Relaxed structures: amorphous In53Si20Sn14Ga13 oxide

A learned potential made each cell by melting and quenching, and DFT then relaxed it at 0 K.

A cell of the glass, with its volume free (Ga5In19O60Si7Sn5), relaxed in r2SCAN+rVV10:
96
Lattice="10.7703 0 0 0 10.7703 0 0 0 10.7703" pbc="T T T"
Sn 4.619 4.612 0.008
O 9.922 5.169 0.333
O 9.055 9.893 0.281
Sn 8.442 3.804 0.452
O 3.879 10.183 0.494
In 10.334 0.704 0.59
O 6.369 0.75 0.721
In 2.26 2.661 0.735
O 6.572 4.554 0.806
O 4.347 2.707 0.916
Si 0.123 6.341 0.953
O 6.488 7.928 1.099
Si 2.39 10.226 1.118
O 0.256 2.673 1.171
O 4.239 5.856 1.565
In 8.49 8.341 1.603
O 10.349 7.628 1.72
O 2.083 0.842 1.945
In 5.637 9.859 1.868
O 1.195 5.677 2
In 2.685 7.099 2.129
O 8.333 2.913 2.185
In 6.119 2.236 2.303
O 1.968 9.137 2.283
In 6.173 5.994 2.392
O 4.41 8.37 2.692
O 10.1 0.492 2.808
O 8.171 6.405 2.774
O 7.569 9.677 2.983
In 10.3 2.688 3.087
O 5.236 3.968 3.128
O 5.107 0.621 3.267
Ga 8.461 0.256 3.783
In 1.238 10.65 3.777
O 7.305 1.725 4.216
Si 4.422 7.912 4.231
O 3.077 6.936 4.252
O 5.831 7.055 4.319
In 9.257 5.934 4.397
O 0.863 1.913 4.53
O 9.661 3.902 4.624
O 2.81 3.617 4.996
Sn 4.92 3.895 5.022
O 6.945 4.508 5.065
O 2.962 0.772 5.156
O 0.288 6.753 5.167
In 5.332 0.485 5.305
Ga 8.127 3.019 5.283
O 4.344 9.116 5.264
O 9.257 0.573 5.438
O 1.182 9.231 5.401
Si 2.151 2.161 5.479
In 2.127 5.641 5.557
O 9.375 8.876 5.782
Si 0.047 8.181 6.038
O 4.481 5.538 6.061
Sn 6.495 6.289 6.077
O 8.463 6.482 6.248
O 5.412 2.476 6.283
O 7.049 10.107 6.259
Si 8.701 10.233 6.492
In 2.857 9.773 6.664
O 1.963 2.294 7.081
O 8.265 2.677 7.096
O 5.724 7.693 7.291
O 4.582 10.747 7.29
O 2.305 5.561 7.564
O 0.191 7.803 7.593
Ga 5.883 9.508 7.626
O 6.587 5.161 7.718
Sn 6.455 3.162 8.027
In 4.038 6.605 8.012
O 9 10.455 8.042
O 1.422 10.635 7.964
O 10.279 4.537 8.093
O 2.958 8.36 8.222
In 8.647 5.852 8.292
Si 1.637 1.402 8.425
Ga 9.493 2.819 8.551
O 6.399 1.292 8.758
O 0.323 2.056 9.079
O 4.872 3.439 9.175
In 1.126 5.104 9.167
In 1.11 8.762 9.157
O 8.044 3.967 9.292
O 6.246 9.357 9.416
O 2.725 1.547 9.635
O 8.164 7.138 9.745
In 7.774 0.08 9.761
O 4.987 6.406 9.803
Ga 6.431 7.586 10.024
In 4.763 1.222 10.065
O 8.905 1.916 10.295
O 0.94 6.901 10.346
O 2.561 4.441 10.45
O 1.193 10.138 10.746

A cell of the glass, with its volume free (Ga4In20O62Si8Sn5), relaxed in r2SCAN+rVV10:
99
Lattice="10.9219 0 0 0 10.9219 0 0 0 10.9219" pbc="T T T"
O 8.803 2.92 0.043
Si 2.455 3.502 0.109
O 3.161 5.149 0.202
O 1.612 1.811 0.281
Ga 0.138 5.692 0.39
O 2.404 7.91 0.356
Si 1.985 0.275 0.679
O 6.11 3.472 0.699
In 5.046 1.668 0.926
O 9.386 5.465 1.082
O 6.915 8.371 1.204
Ga 8.671 9.006 1.206
O 3.452 0.124 1.327
O 3.527 3.071 1.3
O 0.851 10.255 1.312
In 4.858 4.966 1.43
O 8.925 10.778 1.725
In 4.743 9.443 1.822
O 6.054 0.172 2.005
In 9.374 3.479 1.96
O 0.846 6.259 1.996
Ga 2.342 7.287 2.085
O 4.226 7.32 2.356
O 9.352 8.393 2.847
O 7.777 2.43 2.913
O 0.303 3.229 2.853
In 9.863 6.386 2.984
In 10.7 10.082 3.021
O 6.031 5.383 3.082
Sn 7.686 0.492 3.182
O 1.77 8.291 3.525
O 8.765 4.774 3.613
O 4.1 9.673 3.834
O 2.685 3.691 4.054
O 5.279 3.016 4.204
Si 1.029 3.678 4.219
Sn 7.057 3.953 4.21
In 5.369 6.987 4.176
O 1.423 10.642 4.242
Si 2.545 9.441 4.338
O 9.276 10.618 4.435
O 0.616 5.245 4.609
O 6.802 0.191 4.932
Si 3.839 2.897 4.893
O 3.483 1.299 4.978
O 9.798 7.076 5.011
O 6.516 8.318 5.301
In 8.643 8.827 5.328
O 0.716 2.76 5.513
O 3.917 6.479 5.543
O 8.174 2.976 5.626
In 4.893 10.776 5.655
Si 0.025 6.222 5.778
In 1.604 0.99 5.897
O 6.682 5.224 5.882
O 2.897 9.332 5.944
O 1.04 7.29 6.373
O 3.779 3.432 6.469
In 7.625 1.297 6.671
Sn 2.885 7.515 6.924
O 5.609 1.416 6.976
In 8.412 4.487 7.046
In 4.873 5.14 6.996
O 10.381 5.314 7.019
O 8.352 7.692 7.133
O 8.655 10.466 7.211
O 0.37 0.241 7.322
Sn 6.48 8.162 7.446
O 5.295 9.73 7.476
O 2.97 0.901 7.738
O 4.965 7.013 7.982
O 2.767 5.733 8.081
Si 10.039 10.464 8.078
Sn 4.403 2.328 8.264
O 8.059 2.658 8.34
O 0.02 2.91 8.512
In 0.987 4.736 8.533
O 10.49 8.957 8.463
O 5.482 3.978 8.647
O 2.742 8.434 8.693
O 8.199 5.441 8.898
In 1.332 1.392 9.007
In 9.199 7.285 9.071
In 3.964 10.184 9.062
O 2.785 3.128 9.387
O 7.179 8.206 9.449
O 9.98 0.449 9.456
Ga 9.481 2.232 9.457
O 0.266 6.475 9.615
O 4.828 1.064 9.825
In 3.591 6.76 9.865
In 7.175 4.014 9.98
O 2.018 10.541 10.049
In 0.847 8.684 10.143
O 4.913 8.939 10.614
Si 6.21 7.919 10.719
O 0.926 4.121 10.8
O 5.605 6.406 10.767
O 9.779 8.259 10.914

A cell of the glass, with its volume free (Ga5In19O60Si7Sn5), relaxed in r2SCAN+rVV10:
96
Lattice="10.6545 0 0 0 10.6545 0 0 0 10.6545" pbc="T T T"
In 1.777 3.45 0
O 2.779 7.044 0.026
Ga 10.155 6.249 0.11
O 0.298 10.099 0.066
O 8.618 5.258 0.234
O 10.089 2.287 0.633
Sn 9.3 9.01 0.619
Si 4.023 6.416 0.838
O 7.496 8.185 0.84
O 6.85 1.734 0.95
In 5.101 3.293 1.423
O 3.112 2.678 1.453
O 10.368 7.485 1.473
O 4.8 7.617 1.608
In 2.567 0.713 1.736
In 7.296 6.363 1.722
O 5.311 10.161 1.675
O 3.74 5.134 1.811
O 2.517 9.324 1.805
O 6.64 4.458 1.896
Si 10.4 2.308 2.236
O 0.747 3.61 2.172
O 8.86 10.213 2.279
In 6.946 0.432 2.562
Ga 4.153 9.057 2.636
O 0.6 0.948 2.667
O 8.792 5.657 3.077
O 5.61 2.204 3.224
O 9.075 2.29 3.194
In 2.281 4.514 3.235
O 1.997 6.717 3.28
In 10.546 6.611 3.411
In 7.797 3.904 3.52
O 6.719 7.468 3.506
O 3.506 0.638 3.645
Ga 10.216 10.201 3.553
O 9.902 8.432 4.109
Si 4.336 1.886 4.22
O 4.075 8.142 4.26
Ga 5.46 6.578 4.519
O 6.684 10.223 4.508
O 3.393 3.239 4.567
O 6.162 4.809 4.567
O 0.568 4.908 4.558
Si 2.703 7.281 4.649
In 8.061 7.998 5.021
O 3.621 5.905 5.086
O 10.43 0.055 5.283
O 5.084 1.549 5.615
O 8.621 3.478 5.737
O 1.737 8.008 5.66
Si 6.057 0.277 5.83
In 9.292 1.524 6.101
O 8.878 6.139 6.083
O 6.293 7.105 6.158
Sn 10.39 4.613 6.329
Sn 3.397 4.283 6.421
In 7.062 4.836 6.393
O 0.461 2.594 6.518
O 7.367 0.807 6.664
O 5.145 10.005 6.829
O 8.943 8.725 6.877
In 0.531 9.318 6.857
O 5.228 3.972 7.126
O 1.644 5.053 7.05
O 1.887 0.291 7.443
O 3.016 2.5 7.409
Si 1.516 1.885 7.566
In 5.053 8.031 7.586
O 4.042 6.25 7.844
O 9.798 0.418 7.911
In 8.508 6.987 8.086
O 9.713 4.9 8.211
In 7.834 10.081 8.174
In 3.96 0.441 8.461
O 7.109 5.249 8.48
O 1.438 8.224 8.473
O 6.828 8.315 8.735
In 2.064 6.222 8.797
Sn 5.091 4.824 8.976
O 0.901 2.241 9.076
O 6.036 0.624 9.202
O 8.145 2.41 9.298
O 4.199 9.057 9.255
Ga 8.475 4.235 9.406
O 3.216 4.39 9.481
O 9.619 7.677 9.659
Sn 10.048 1.016 9.798
Si 6.729 1.866 10.014
O 5.669 3.138 9.955
O 2.854 0.523 10.245
O 0.843 5.218 10.234
O 8.392 10.496 10.165
In 2.181 9.095 10.282
O 5.32 6.045 10.529
In 5.786 8.938 10.635

A cell of the glass, with its volume free (Ga5In19O60Si7Sn5), relaxed in r2SCAN+rVV10:
96
Lattice="10.6618 0 0 0 10.6618 0 0 0 10.6618" pbc="T T T"
O 8.074 2.431 0.185
In 7.131 9.612 0.29
O 9.319 7.272 0.412
O 5.088 9.105 0.567
In 0.644 10.468 0.72
In 3.671 2.037 0.888
O 2.566 0.398 1.173
O 5.578 2.749 1.247
O 10.66 3.373 1.155
Sn 2.994 5.625 1.388
Ga 9.088 2.46 1.672
O 7.355 5.246 1.669
Si 9.386 8.087 1.812
O 2.765 3.602 1.88
O 0.165 8.792 1.932
O 8.096 9.081 2.049
In 3.765 9.634 2.172
O 10.026 0.98 2.364
O 4.712 5.391 2.423
O 3.401 7.579 2.434
O 1.422 5.869 2.596
O 5.248 0.317 2.666
O 7.821 2.833 2.998
In 5.919 3.818 2.992
Ga 7.506 6.317 3.082
O 9.216 7.144 3.151
In 1.444 7.842 3.327
In 1.375 3.746 3.375
O 6.404 7.647 3.717
O 2.271 9.676 3.722
Si 10.356 0.737 3.975
O 10.209 4.303 3.975
In 4.54 6.686 4.057
Si 5.365 0.685 4.248
O 1.177 1.408 4.186
O 5.118 2.328 4.389
In 7.864 9.059 4.374
O 9.99 9.865 4.432
Ga 8.723 3.424 4.473
O 7.834 5.266 4.616
O 6.941 0.289 4.703
O 9.36 1.648 4.934
O 2.583 4.578 4.868
O 5.28 4.876 4.938
In 9.739 6.056 5.1
O 4.284 10.576 5.129
Ga 2.452 0.266 5.194
O 0.806 7.208 5.189
Sn 3.949 3.448 5.853
O 3.691 7.262 5.915
O 8.764 7.822 5.919
O 8.009 3.32 6.22
O 2.748 1.885 6.324
Sn 7.838 1.291 6.362
In 10.627 8.783 6.411
In 6.64 4.97 6.537
In 1.905 5.911 6.55
O 6.111 8.328 6.53
O 1.548 10.083 6.634
O 10.582 4.958 6.713
O 8.796 10.308 6.973
O 6.051 1.013 7.098
Si 4.803 7.565 7.08
O 5.33 3.491 7.294
O 2.846 4.364 7.52
O 5.326 6.174 7.747
In 7.717 8.264 7.834
O 8.079 5.552 7.945
O 1.321 7.482 7.862
Sn 9.428 3.984 7.977
O 8.951 1.987 8.096
In 2.213 2.192 8.304
O 4.142 8.272 8.412
Si 5.532 0.523 8.533
In 2.401 9.495 8.492
O 3.912 0.339 8.601
O 9.703 8.673 8.556
Sn 9.642 0.174 8.75
In 4.431 4.567 8.917
O 6.657 10.013 8.944
O 0.925 0.546 9.149
O 0.519 3.303 9.076
In 0.368 7.303 9.732
O 5.827 1.57 9.756
O 3.312 3.033 9.823
O 6.382 4.192 9.824
O 6.831 7.579 9.8
O 9.576 4.894 9.872
Ga 4.931 7.719 10.041
In 7.724 5.772 10.346
O 1.647 8.827 10.341
O 4.052 6.132 10.389
Si 0.306 4.2 10.453
Si 6.532 2.761 10.581
O 1.345 5.466 10.562
O 9.189 10.495 10.629

A cell of the glass, with its volume free (Ga5In19O60Si7Sn5), relaxed in r2SCAN+rVV10:
96
Lattice="10.6537 0 0 0 10.6537 0 0 0 10.6537" pbc="T T T"
O 6.033 6.246 0.071
O 2.097 8.545 0.153
Sn 4.055 10.116 0.186
Si 7.494 6.943 0.36
O 10.098 9.246 0.448
O 0.056 1.412 0.493
O 8.502 5.762 0.614
O 3.443 6.318 0.727
In 7.824 9.854 0.813
In 2.065 1.866 1.096
Si 0.717 8.359 1.051
In 1.812 5.086 1.331
O 0.404 6.773 1.278
O 10.535 3.913 1.479
Ga 5.054 5.971 1.602
O 7.39 7.999 1.664
O 3.188 0.355 1.814
In 7.048 2.807 1.766
O 4.74 9.058 1.756
O 3.142 3.491 1.931
O 7.958 0.823 2.171
O 5.56 4.417 2.446
In 9.509 5.673 2.359
O 1.169 8.949 2.502
In 3.161 7.992 2.592
O 5.277 1.973 2.672
Si 4.423 3.334 2.9
O 8.348 3.817 3.09
O 2.486 6.125 3.149
O 1.147 1.934 3.192
Ga 10.24 2.955 3.182
O 5.219 6.927 3.175
In 4.632 0.008 3.304
Ga 6.809 7.846 3.514
O 8.526 6.894 3.679
O 0.126 4.743 3.916
O 6.47 9.696 3.937
O 9.353 9.536 4.248
Sn 7.989 0.388 4.292
O 3.119 9.195 4.346
O 3.894 3.676 4.434
In 0.915 9.811 4.368
O 9.349 1.913 4.519
O 3.842 1.04 4.891
In 3.496 5.684 4.852
In 2.196 2.298 5.013
O 6.667 1.78 5.054
In 7.672 3.613 5.156
Sn 9.233 7.71 5.372
Si 0.384 4.953 5.531
O 0.564 8.069 5.52
O 7.153 7.626 5.572
O 4.675 7.089 5.73
O 6.304 5.031 5.777
O 1.162 0.574 5.877
O 0.569 3.392 5.994
O 1.827 5.51 6.117
O 9.817 5.844 6.139
In 3.918 9 6.24
Si 6.139 6.551 6.275
In 4.973 1.775 6.435
O 8.558 0.24 6.463
In 10.094 1.684 6.575
O 8.658 3.206 6.962
O 2.941 2.653 7.12
O 9.168 8.453 7.34
O 4.215 10.651 7.391
In 0.753 7.717 7.585
O 2.849 7.954 7.618
Si 8.287 9.806 7.63
O 6.687 9.616 7.677
In 2.295 0.693 7.874
O 5.946 2.722 7.936
O 5.988 6.76 7.87
In 1.981 4.275 8.25
Si 8.822 3.95 8.416
O 0.917 9.659 8.402
O 0.399 1.622 8.462
O 7.746 5.086 8.611
O 10.389 4.283 8.727
O 3.848 5.24 8.778
Ga 6.173 8.306 8.827
O 1.333 6.298 9.02
In 5.804 4.622 9.076
O 8.631 10.582 9.096
In 6.851 1.593 9.371
Sn 3.145 7.073 9.441
O 8.682 2.743 9.603
Sn 10.59 0.059 9.707
O 4.558 8.524 9.656
O 2.841 0.745 9.918
O 7.677 8.125 9.896
Ga 10.499 3.156 10.306
O 1.734 3.586 10.329
O 6.087 0.04 10.524
O 6.136 3.12 10.631

A cell of the glass, with its volume free (Ga4In20O64Si8Sn6), relaxed in r2SCAN+rVV10:
102
Lattice="11.0085 0 0 0 11.0085 0 0 0 11.0085" pbc="T T T"
O 4.397 7.699 0.334
O 8.142 2.807 0.468
O 10.154 0.371 0.585
O 6.619 5.639 0.71
O 5.606 0.236 0.941
In 0.591 1.979 0.939
In 7.136 9.574 1.042
O 2.159 3.424 1.099
O 9.071 8.617 1.058
O 4.965 2.708 1.346
Sn 10.745 9.676 1.4
In 8.398 6.494 1.513
O 0.267 6.42 1.605
In 2.101 5.403 1.8
Si 4.621 7.505 1.927
Si 4.947 1.207 2.063
Ga 8.797 2.909 2.186
O 4.233 5.888 2.229
O 0.929 0.248 2.327
In 5.812 4.493 2.3
O 6.204 7.888 2.331
O 3.513 0.68 2.51
O 10.602 2.89 2.537
O 7.932 4.478 2.636
O 3.596 8.454 2.706
O 0.132 8.777 3.128
O 7.406 10.159 3.097
O 5.925 1.384 3.318
O 8.548 1.453 3.283
Si 2.137 0.611 3.35
O 8.771 6.959 3.492
In 10.933 6.714 3.685
Si 7.289 0.629 3.76
O 1.875 5.915 3.828
O 1.848 2.057 4.049
O 10.279 4.844 4.243
In 7.343 8.383 4.289
O 6.051 4.203 4.405
O 2.103 10.452 4.488
Sn 10.779 2.961 4.642
In 3.572 8.991 4.623
In 10.847 10.116 4.594
In 8.235 5.093 4.706
O 10.712 1.02 5.346
O 6.737 6.68 5.283
O 9.063 9.161 5.301
O 5.526 9.457 5.292
O 7.063 0.505 5.404
O 4.282 0.727 5.528
O 8.861 3.149 5.479
O 3.707 3.881 5.664
Si 5.325 3.943 5.807
In 2.173 5.555 5.832
In 2.771 2.051 5.967
O 3.228 7.525 5.971
Si 5.566 10.937 6.04
O 1.084 3.592 6.17
O 0.275 6.499 6.187
O 0.333 9.693 6.581
O 6.052 2.754 6.7
In 8.145 1.799 6.846
O 8.771 5.875 6.785
O 5.468 5.066 7.019
Ga 0.279 0.479 7.156
Sn 6.846 6.566 7.261
Sn 9.541 9.083 7.263
Si 10.269 6.158 7.397
O 7.731 8.297 7.61
O 5.707 10.923 7.633
O 1.852 1.307 7.667
O 10.088 1.823 7.776
Ga 3.517 7.791 7.756
O 8.58 10.775 7.863
O 2.601 6.154 8.021
In 0.628 3.145 8.272
O 5.287 7.517 8.329
Ga 6.065 3.743 8.419
O 10.29 7.514 8.398
O 10.574 4.958 8.465
O 3.072 9.309 8.64
O 7.72 2.726 8.816
In 6.783 9.696 8.806
O 0.04 10.58 8.92
O 7.004 5.385 9.014
O 2.43 3.77 9.083
Si 2.819 5.326 9.397
O 5.122 2.541 9.509
In 9.498 0.833 9.66
Sn 1.815 10.276 9.711
In 8.934 4.148 9.888
O 4.355 5.176 9.898
O 10.61 2.733 10.185
Sn 5.721 6.663 10.248
O 6.864 8.341 10.381
O 7.644 10.958 10.351
In 3.422 2.704 10.646
O 1.922 5.981 10.57
In 0.071 6.947 10.556
O 2.218 0.93 10.709
In 6.604 1.712 10.655
O 9.317 5.919 10.782
O 0.942 8.915 10.984
